Relaxed structures from a DFT study of interstitial He at the antiphase boundary on (110) in SiC (F-43m)

They can include metastable forms and reference structures, such as a clean host or a free molecule. Learned potentials proposed many of the starting structures, and made any amorphous part.

A guest at one site (C176HeSi176), relaxed in r2SCAN:
353
Lattice="6.1609 -8.7129 0 6.1609 8.7129 0 0 0 34.0665" pbc="T T T"
Si 4.621 -6.329 0.676
Si 7.701 -6.329 0.678
C 6.161 -5.239 0.683
Si 1.54 -1.973 0.676
Si 4.621 -1.972 0.676
Si 7.701 -1.972 0.676
Si 10.782 -1.972 0.676
C 3.081 -0.883 0.683
C 6.161 -0.883 0.682
C 9.241 -0.883 0.682
Si 4.621 2.384 0.676
Si 7.701 2.384 0.675
C 3.08 3.474 0.683
C 6.161 3.473 0.682
C 9.241 3.473 0.682
C 6.161 7.83 0.683
Si 6.161 -8.505 2.227
Si 3.081 -4.148 2.226
Si 6.161 -4.148 2.226
Si 9.241 -4.148 2.226
C 4.621 -3.061 2.21
C 7.701 -3.06 2.209
Si 3.08 0.208 2.226
Si 6.161 0.208 2.226
Si 9.241 0.208 2.226
C 1.54 1.296 2.211
C 4.621 1.296 2.209
C 7.701 1.296 2.209
C 10.782 1.296 2.209
Si 6.161 4.565 2.226
C 4.621 5.652 2.21
C 7.701 5.652 2.209
Si 4.621 -6.328 3.742
Si 7.701 -6.328 3.743
Si 1.54 -1.972 3.742
Si 4.621 -1.972 3.742
Si 7.701 -1.971 3.742
Si 10.782 -1.972 3.742
Si 4.621 2.385 3.742
Si 7.701 2.385 3.742
C 6.161 -5.241 3.778
C 3.08 -0.885 3.778
C 6.161 -0.885 3.778
C 9.241 -0.885 3.778
C 3.08 3.472 3.778
C 6.161 3.472 3.778
C 9.241 3.472 3.778
C 6.161 7.828 3.778
Si 6.161 -8.501 5.33
Si 3.08 -4.145 5.329
Si 6.161 -4.145 5.329
Si 9.241 -4.145 5.329
C 4.621 -3.063 5.255
C 7.701 -3.063 5.255
Si 3.08 0.212 5.33
Si 6.161 0.212 5.329
Si 9.241 0.212 5.329
C 1.54 1.293 5.256
C 4.621 1.293 5.255
C 7.701 1.293 5.255
C 10.782 1.293 5.255
Si 6.161 4.568 5.329
C 4.621 5.65 5.255
C 7.701 5.649 5.255
Si 4.621 -6.338 6.779
Si 7.701 -6.338 6.779
Si 1.54 -1.982 6.779
Si 4.621 -1.982 6.779
Si 7.701 -1.982 6.779
Si 10.782 -1.982 6.779
Si 4.621 2.375 6.779
Si 7.701 2.375 6.779
C 6.161 -5.245 6.909
C 3.08 -0.888 6.909
C 6.161 -0.888 6.909
C 9.241 -0.888 6.909
C 3.08 3.468 6.909
C 6.161 3.468 6.909
C 9.241 3.468 6.909
C 6.161 7.825 6.909
C 6.161 -4.557 8.395
C 3.08 -0.201 8.395
C 6.161 -0.201 8.395
C 9.241 -0.201 8.395
C 3.08 4.156 8.395
C 6.161 4.156 8.395
C 9.241 4.156 8.395
C 6.161 8.512 8.395
Si 4.621 -3.464 8.525
Si 7.701 -3.464 8.525
Si 1.54 0.893 8.525
Si 4.621 0.893 8.525
Si 7.701 0.893 8.525
Si 10.782 0.893 8.525
Si 4.621 5.249 8.525
Si 7.701 5.249 8.525
Si 6.161 -5.657 9.975
C 4.621 -2.382 10.049
C 7.701 -2.382 10.049
Si 3.08 -1.301 9.975
Si 6.161 -1.3 9.975
Si 9.241 -1.3 9.975
C 1.54 1.974 10.049
C 4.621 1.974 10.049
C 7.701 1.974 10.049
C 10.782 1.974 10.049
Si 3.08 3.056 9.975
Si 6.161 3.056 9.975
Si 9.241 3.056 9.975
C 4.621 6.331 10.049
C 7.701 6.331 10.049
Si 6.161 7.412 9.975
C 6.161 -4.561 11.526
C 3.08 -0.204 11.526
C 6.161 -0.204 11.526
C 9.241 -0.204 11.526
C 3.08 4.152 11.526
C 6.161 4.152 11.526
C 9.241 4.152 11.526
C 6.161 8.509 11.526
Si 4.621 -3.474 11.562
Si 7.701 -3.474 11.562
Si 1.54 0.883 11.562
Si 4.621 0.883 11.562
Si 7.701 0.883 11.562
Si 10.782 0.883 11.562
Si 4.621 5.239 11.562
Si 7.701 5.239 11.562
Si 6.161 -5.654 13.078
C 4.621 -2.385 13.095
C 7.701 -2.385 13.094
Si 3.08 -1.297 13.078
Si 6.161 -1.297 13.078
Si 9.241 -1.297 13.078
C 1.54 1.972 13.094
C 4.621 1.972 13.095
C 7.701 1.972 13.095
C 10.782 1.972 13.095
Si 3.08 3.059 13.078
Si 6.161 3.059 13.078
Si 9.241 3.059 13.078
C 4.621 6.328 13.095
C 7.701 6.328 13.095
Si 6.161 7.416 13.078
C 6.161 -4.562 14.621
Si 4.621 -3.473 14.628
Si 7.701 -3.473 14.628
C 3.08 -0.206 14.622
C 6.161 -0.206 14.621
C 9.241 -0.206 14.621
Si 1.54 0.883 14.628
Si 4.621 0.883 14.628
Si 7.701 0.884 14.629
Si 10.782 0.883 14.628
C 3.08 4.151 14.621
C 6.161 4.151 14.622
C 9.241 4.151 14.622
Si 4.621 5.24 14.628
Si 7.701 5.24 14.629
C 6.161 8.507 14.621
Si 6.161 -5.653 16.164
C 4.621 -2.385 16.165
C 7.701 -2.384 16.165
Si 3.08 -1.296 16.165
Si 6.161 -1.296 16.165
Si 9.241 -1.296 16.165
C 1.54 1.971 16.164
C 4.621 1.972 16.165
C 7.701 1.972 16.166
C 10.782 1.972 16.165
Si 3.08 3.06 16.164
Si 6.161 3.06 16.165
Si 9.241 3.06 16.165
C 4.621 6.328 16.165
C 7.701 6.328 16.166
Si 6.161 7.417 16.165
C 6.161 -4.563 17.706
Si 4.621 -3.473 17.701
Si 7.701 -3.473 17.701
C 3.08 -0.206 17.709
C 6.161 -0.206 17.709
C 9.241 -0.206 17.709
Si 1.54 0.883 17.701
Si 4.621 0.883 17.702
Si 7.701 0.883 17.702
Si 10.782 0.883 17.702
C 3.08 4.15 17.706
C 6.161 4.15 17.709
C 9.241 4.15 17.709
Si 4.621 5.24 17.701
Si 7.701 5.24 17.703
C 6.161 8.507 17.709
Si 6.162 -5.655 19.248
C 4.62 -2.385 19.235
C 7.701 -2.385 19.235
C 1.54 1.97 19.235
C 4.62 1.971 19.235
C 7.701 1.971 19.237
C 10.782 1.971 19.235
Si 3.08 3.058 19.247
C 4.621 6.328 19.235
C 7.701 6.327 19.237
Si 3.081 -1.298 19.252
Si 6.161 -1.297 19.252
Si 9.241 -1.297 19.252
Si 6.161 3.059 19.253
Si 9.241 3.059 19.253
Si 6.161 7.415 19.252
C 6.159 -4.559 20.796
Si 4.62 -3.473 20.767
Si 7.701 -3.473 20.768
C 3.081 -0.206 20.804
C 6.16 -0.204 20.803
C 9.242 -0.204 20.803
Si 1.54 0.88 20.77
Si 4.621 0.881 20.767
Si 7.701 0.883 20.77
Si 10.781 0.881 20.767
C 3.082 4.153 20.796
C 6.161 4.151 20.806
C 9.241 4.151 20.806
Si 4.622 5.239 20.767
Si 7.701 5.238 20.77
C 6.16 8.507 20.805
Si 6.139 -5.651 22.341
C 4.62 -2.383 22.278
C 7.701 -2.371 22.275
C 1.54 1.959 22.285
C 4.628 1.971 22.282
C 7.701 1.973 22.285
C 10.774 1.971 22.282
Si 3.102 3.062 22.341
C 4.621 6.33 22.278
C 7.701 6.328 22.283
Si 3.083 -1.306 22.354
Si 6.158 -1.297 22.356
Si 9.244 -1.297 22.356
Si 6.165 3.056 22.36
Si 9.238 3.056 22.36
Si 6.158 7.406 22.354
Si 4.595 -3.444 23.814
Si 7.701 -3.423 23.811
Si 1.54 0.84 23.823
Si 4.618 0.891 23.811
Si 7.701 0.893 23.811
Si 10.784 0.891 23.811
Si 4.646 5.268 23.814
Si 7.701 5.25 23.812
C 6.121 -4.515 23.945
C 3.09 -0.222 23.939
C 6.16 -0.2 23.941
C 9.242 -0.2 23.941
C 3.12 4.198 23.945
C 6.168 4.156 23.941
C 9.234 4.156 23.941
C 6.151 8.491 23.939
He 7.701 -5.633 23.97
C 6.152 -5.241 25.436
C 3.077 -0.886 25.438
C 6.157 -0.884 25.431
C 9.245 -0.884 25.431
C 3.09 3.472 25.436
C 6.164 3.469 25.428
C 9.239 3.469 25.428
C 6.164 7.827 25.438
Si 7.701 -6.383 25.607
Si 4.619 -6.335 25.559
Si 1.54 -1.983 25.564
Si 4.615 -1.976 25.566
Si 7.701 -1.97 25.567
Si 10.787 -1.976 25.566
Si 4.622 2.378 25.559
Si 7.701 2.376 25.559
Si 6.16 -8.501 27.021
Si 3.081 -4.145 27.011
Si 6.161 -4.146 27.013
Si 9.242 -4.146 27.013
Si 3.082 0.211 27.021
Si 6.16 0.215 27.012
Si 9.243 0.215 27.012
Si 6.161 4.568 27.011
C 4.621 -3.063 27.087
C 7.701 -3.062 27.085
C 1.54 1.287 27.129
C 4.62 1.296 27.086
C 7.701 1.295 27.085
C 10.782 1.296 27.086
C 4.62 5.65 27.087
C 7.701 5.649 27.088
Si 4.621 -6.326 28.601
Si 7.701 -6.323 28.622
C 6.161 -5.239 28.57
Si 1.54 -1.972 28.602
Si 4.622 -1.973 28.602
Si 7.701 -1.971 28.6
Si 10.781 -1.973 28.602
C 3.082 -0.887 28.569
C 6.161 -0.884 28.564
C 9.242 -0.884 28.564
Si 4.62 2.386 28.601
Si 7.701 2.386 28.599
C 3.08 3.474 28.57
C 6.161 3.472 28.564
C 9.242 3.472 28.564
C 6.16 7.826 28.569
Si 6.161 -8.505 30.121
Si 3.081 -4.148 30.117
Si 6.161 -4.147 30.12
Si 9.242 -4.147 30.12
C 4.621 -3.06 30.135
C 7.701 -3.059 30.134
Si 3.081 0.208 30.121
Si 6.161 0.209 30.117
Si 9.242 0.209 30.117
C 1.54 1.296 30.146
C 4.62 1.296 30.134
C 7.701 1.297 30.133
C 10.782 1.296 30.134
Si 6.161 4.565 30.117
C 4.621 5.653 30.135
C 7.701 5.652 30.135
Si 4.621 -6.329 31.668
Si 7.701 -6.329 31.675
C 6.161 -5.239 31.664
Si 1.54 -1.973 31.669
Si 4.621 -1.972 31.669
Si 7.701 -1.971 31.668
Si 10.782 -1.972 31.669
C 3.081 -0.883 31.663
C 6.161 -0.882 31.661
C 9.242 -0.882 31.661
Si 4.62 2.384 31.668
Si 7.701 2.384 31.667
C 3.08 3.474 31.664
C 6.161 3.473 31.661
C 9.242 3.473 31.661
C 6.161 7.83 31.663
Si 6.161 -8.506 33.207
Si 3.081 -4.149 33.205
Si 6.161 -4.149 33.206
Si 9.241 -4.149 33.206
C 4.621 -3.06 33.206
C 7.701 -3.06 33.205
Si 3.08 0.207 33.207
Si 6.161 0.208 33.205
Si 9.242 0.207 33.205
C 1.54 1.296 33.21
C 4.621 1.296 33.205
C 7.701 1.296 33.205
C 10.782 1.296 33.205
Si 6.161 4.564 33.205
C 4.621 5.652 33.206
C 7.701 5.652 33.205

A guest at one site (C176HeSi176), relaxed in r2SCAN:
353
Lattice="6.1609 -8.7129 0 6.1609 8.7129 0 0 0 34.0665" pbc="T T T"
Si 4.621 -6.33 0.676
Si 7.702 -6.33 0.678
C 6.162 -5.241 0.684
Si 1.54 -1.974 0.679
Si 4.622 -1.974 0.679
Si 7.702 -1.974 0.675
Si 10.782 -1.974 0.676
C 3.081 -0.885 0.69
C 6.161 -0.884 0.683
C 9.242 -0.884 0.682
Si 4.62 2.383 0.678
Si 7.701 2.383 0.676
C 3.081 3.473 0.683
C 6.161 3.471 0.684
C 9.242 3.472 0.683
C 6.161 7.829 0.683
Si 6.161 -8.506 2.227
Si 3.081 -4.15 2.227
Si 6.162 -4.15 2.227
Si 9.242 -4.149 2.227
C 4.621 -3.062 2.211
C 7.702 -3.061 2.21
Si 3.081 0.207 2.231
Si 6.161 0.207 2.227
Si 9.242 0.207 2.226
C 1.541 1.295 2.212
C 4.621 1.295 2.212
C 7.702 1.295 2.21
C 10.782 1.295 2.21
Si 6.161 4.563 2.227
C 4.621 5.651 2.21
C 7.701 5.651 2.211
Si 4.621 -6.329 3.743
Si 7.702 -6.329 3.744
Si 1.541 -1.973 3.744
Si 4.621 -1.973 3.744
Si 7.702 -1.972 3.743
Si 10.782 -1.973 3.743
Si 4.621 2.384 3.744
Si 7.702 2.384 3.743
C 6.161 -5.242 3.779
C 3.081 -0.886 3.781
C 6.161 -0.886 3.779
C 9.242 -0.886 3.778
C 3.081 3.471 3.779
C 6.161 3.47 3.779
C 9.242 3.47 3.779
C 6.161 7.827 3.779
Si 6.161 -8.502 5.33
Si 3.081 -4.146 5.33
Si 6.162 -4.146 5.33
Si 9.242 -4.145 5.33
C 4.621 -3.065 5.257
C 7.702 -3.064 5.256
Si 3.081 0.211 5.332
Si 6.161 0.211 5.33
Si 9.242 0.211 5.33
C 1.541 1.292 5.257
C 4.621 1.292 5.257
C 7.702 1.292 5.256
C 10.782 1.292 5.256
Si 6.161 4.567 5.33
C 4.621 5.649 5.256
C 7.702 5.648 5.257
Si 4.621 -6.339 6.78
Si 7.702 -6.339 6.78
Si 1.541 -1.983 6.78
Si 4.621 -1.983 6.78
Si 7.702 -1.983 6.78
Si 10.782 -1.983 6.78
Si 4.621 2.374 6.78
Si 7.702 2.374 6.78
C 6.161 -5.246 6.91
C 3.081 -0.889 6.911
C 6.161 -0.889 6.91
C 9.242 -0.889 6.91
C 3.081 3.468 6.91
C 6.161 3.467 6.91
C 9.242 3.467 6.91
C 6.161 7.824 6.91
C 6.161 -4.558 8.396
C 3.081 -0.201 8.397
C 6.161 -0.201 8.396
C 9.242 -0.201 8.396
C 3.081 4.155 8.396
C 6.161 4.155 8.396
C 9.242 4.155 8.396
C 6.161 8.512 8.396
Si 4.621 -3.464 8.526
Si 7.702 -3.464 8.526
Si 1.541 0.892 8.526
Si 4.621 0.892 8.526
Si 7.702 0.892 8.526
Si 10.782 0.892 8.526
Si 4.621 5.249 8.526
Si 7.702 5.249 8.526
Si 6.162 -5.657 9.976
Si 3.081 -1.301 9.976
Si 6.161 -1.301 9.976
Si 9.242 -1.301 9.976
Si 3.081 3.055 9.976
Si 6.162 3.055 9.976
Si 9.242 3.055 9.976
Si 6.161 7.412 9.976
C 4.621 -2.383 10.05
C 7.702 -2.383 10.05
C 1.541 1.974 10.05
C 4.621 1.974 10.05
C 7.702 1.974 10.05
C 10.782 1.974 10.05
C 4.621 6.33 10.05
C 7.702 6.33 10.05
C 6.162 -4.561 11.527
C 3.081 -0.205 11.527
C 6.161 -0.204 11.527
C 9.242 -0.205 11.527
C 3.081 4.152 11.527
C 6.162 4.152 11.527
C 9.242 4.152 11.527
C 6.161 8.508 11.527
Si 4.621 -3.474 11.563
Si 7.702 -3.474 11.563
Si 1.541 0.882 11.563
Si 4.621 0.882 11.563
Si 7.702 0.882 11.563
Si 10.782 0.882 11.563
Si 4.621 5.239 11.563
Si 7.702 5.239 11.563
Si 6.162 -5.654 13.079
C 4.621 -2.385 13.095
C 7.702 -2.385 13.096
Si 3.081 -1.298 13.079
Si 6.161 -1.297 13.079
Si 9.242 -1.297 13.079
C 1.541 1.971 13.095
C 4.621 1.971 13.096
C 7.702 1.971 13.096
C 10.782 1.971 13.096
Si 3.081 3.059 13.079
Si 6.162 3.059 13.079
Si 9.242 3.059 13.079
C 4.621 6.328 13.096
C 7.702 6.328 13.096
Si 6.161 7.416 13.079
C 6.162 -4.562 14.622
Si 4.621 -3.473 14.629
Si 7.702 -3.473 14.63
C 3.081 -0.206 14.622
C 6.161 -0.206 14.622
C 9.242 -0.206 14.623
Si 1.541 0.883 14.629
Si 4.621 0.884 14.629
Si 7.702 0.883 14.629
Si 10.782 0.884 14.63
C 3.081 4.151 14.622
C 6.162 4.15 14.622
C 9.242 4.15 14.622
Si 4.621 5.24 14.629
Si 7.702 5.24 14.629
C 6.161 8.507 14.622
Si 6.162 -5.653 16.166
C 4.621 -2.385 16.166
C 7.702 -2.384 16.166
Si 3.081 -1.296 16.165
Si 6.161 -1.296 16.166
Si 9.242 -1.296 16.166
C 1.541 1.972 16.165
C 4.621 1.972 16.166
C 7.702 1.971 16.166
C 10.782 1.972 16.166
Si 3.081 3.06 16.166
Si 6.162 3.06 16.166
Si 9.242 3.06 16.166
C 4.621 6.328 16.166
C 7.702 6.328 16.166
Si 6.161 7.417 16.166
C 6.162 -4.562 17.709
Si 4.621 -3.473 17.702
Si 7.702 -3.473 17.703
C 3.081 -0.206 17.708
C 6.161 -0.206 17.709
C 9.242 -0.206 17.71
Si 1.541 0.883 17.702
Si 4.621 0.884 17.702
Si 7.702 0.883 17.703
Si 10.782 0.884 17.703
C 3.081 4.151 17.709
C 6.162 4.151 17.709
C 9.242 4.15 17.71
Si 4.621 5.24 17.703
Si 7.702 5.24 17.702
C 6.161 8.507 17.709
C 4.621 -2.385 19.236
C 7.702 -2.385 19.237
C 1.541 1.972 19.235
C 4.621 1.972 19.235
C 7.702 1.971 19.237
C 10.782 1.972 19.237
C 4.621 6.328 19.237
C 7.702 6.328 19.236
Si 6.162 -5.654 19.253
Si 3.081 -1.297 19.251
Si 6.161 -1.297 19.253
Si 9.242 -1.297 19.253
Si 3.081 3.06 19.253
Si 6.161 3.059 19.253
Si 9.242 3.059 19.253
Si 6.161 7.416 19.253
C 6.162 -4.561 20.805
Si 4.621 -3.474 20.768
Si 7.702 -3.473 20.77
C 3.081 -0.204 20.801
C 6.161 -0.204 20.805
C 9.242 -0.204 20.806
Si 1.541 0.882 20.767
Si 4.621 0.883 20.767
Si 7.702 0.883 20.77
Si 10.782 0.883 20.77
C 3.081 4.153 20.805
C 6.161 4.152 20.805
C 9.242 4.152 20.805
Si 4.621 5.239 20.77
Si 7.701 5.239 20.768
C 6.161 8.509 20.805
C 4.621 -2.382 22.281
C 7.702 -2.382 22.283
C 1.541 1.974 22.279
C 4.621 1.974 22.279
C 7.702 1.974 22.283
C 10.782 1.974 22.283
C 4.621 6.331 22.283
C 7.702 6.331 22.281
Si 6.162 -5.657 22.356
Si 3.081 -1.301 22.35
Si 6.161 -1.3 22.357
Si 9.242 -1.3 22.358
Si 3.081 3.056 22.356
Si 6.161 3.055 22.356
Si 9.242 3.056 22.357
Si 6.161 7.413 22.357
Si 4.623 -3.466 23.804
Si 7.703 -3.464 23.807
Si 1.541 0.894 23.803
Si 4.621 0.894 23.803
Si 7.701 0.893 23.808
Si 10.782 0.893 23.809
Si 4.62 5.249 23.807
Si 7.7 5.247 23.804
C 6.162 -4.557 23.935
C 3.081 -0.203 23.926
C 6.161 -0.2 23.937
C 9.242 -0.2 23.939
C 3.081 4.155 23.937
C 6.161 4.156 23.935
C 9.242 4.156 23.938
C 6.162 8.513 23.937
C 6.16 -5.242 25.422
C 3.081 -0.902 25.398
C 6.163 -0.889 25.423
C 9.242 -0.887 25.426
C 3.081 3.47 25.426
C 6.163 3.471 25.422
C 9.242 3.469 25.425
C 6.159 7.824 25.423
Si 7.699 -6.337 25.55
Si 1.534 -1.987 25.549
Si 4.627 -1.987 25.549
Si 4.624 2.376 25.55
Si 4.621 -6.338 25.556
Si 7.702 -1.982 25.554
Si 10.781 -1.982 25.554
Si 7.702 2.375 25.556
Si 6.157 -8.501 27.004
Si 3.081 -4.143 27.005
Si 6.158 -4.138 27
Si 9.242 -4.139 27.009
Si 3.081 0.182 26.957
Si 6.165 0.212 27.004
Si 9.242 0.212 27.008
Si 6.165 4.575 27
C 4.62 -3.06 27.077
C 7.699 -3.06 27.08
C 1.525 1.296 27.067
C 4.636 1.296 27.067
C 7.705 1.295 27.082
C 10.779 1.295 27.082
C 4.623 5.653 27.08
C 7.703 5.653 27.077
Si 4.613 -6.327 28.597
Si 7.655 -6.297 28.595
C 6.139 -5.224 28.56
Si 1.541 -1.974 28.597
Si 4.62 -1.974 28.597
Si 7.7 -1.97 28.597
Si 10.784 -1.97 28.597
C 3.081 -0.901 28.562
C 6.161 -0.883 28.561
C 9.242 -0.885 28.561
He 3.081 1.286 28.585
Si 4.667 2.416 28.595
Si 7.71 2.385 28.597
C 3.081 3.488 28.56
C 6.183 3.489 28.56
C 9.242 3.477 28.561
C 6.162 7.83 28.561
Si 6.158 -8.504 30.119
Si 3.081 -4.146 30.117
Si 6.158 -4.141 30.121
Si 9.242 -4.145 30.114
C 4.62 -3.058 30.136
C 7.7 -3.058 30.132
Si 6.164 0.208 30.118
Si 9.242 0.207 30.114
C 1.529 1.296 30.143
C 4.633 1.296 30.143
C 7.704 1.297 30.131
C 10.779 1.297 30.131
Si 6.165 4.572 30.121
C 4.623 5.655 30.132
C 7.703 5.655 30.136
Si 3.081 0.175 30.165
Si 4.62 -6.329 31.666
Si 7.699 -6.33 31.67
C 6.16 -5.237 31.661
Si 1.536 -1.978 31.675
Si 4.626 -1.978 31.675
Si 7.702 -1.973 31.668
Si 10.782 -1.973 31.668
C 3.081 -0.898 31.687
C 6.162 -0.885 31.663
C 9.242 -0.883 31.659
Si 4.624 2.383 31.67
Si 7.702 2.384 31.667
C 3.081 3.473 31.659
C 6.163 3.475 31.661
C 9.242 3.474 31.661
C 6.16 7.828 31.663
Si 6.161 -8.506 33.206
Si 3.081 -4.151 33.207
Si 6.162 -4.151 33.207
Si 9.242 -4.151 33.204
C 4.622 -3.064 33.21
C 7.702 -3.062 33.205
Si 3.081 0.207 33.218
Si 6.161 0.207 33.206
Si 9.242 0.206 33.204
C 1.541 1.295 33.209
C 4.621 1.295 33.209
C 7.701 1.295 33.204
C 10.782 1.296 33.204
Si 6.16 4.562 33.207
C 7.7 5.649 33.21
C 4.621 5.651 33.205
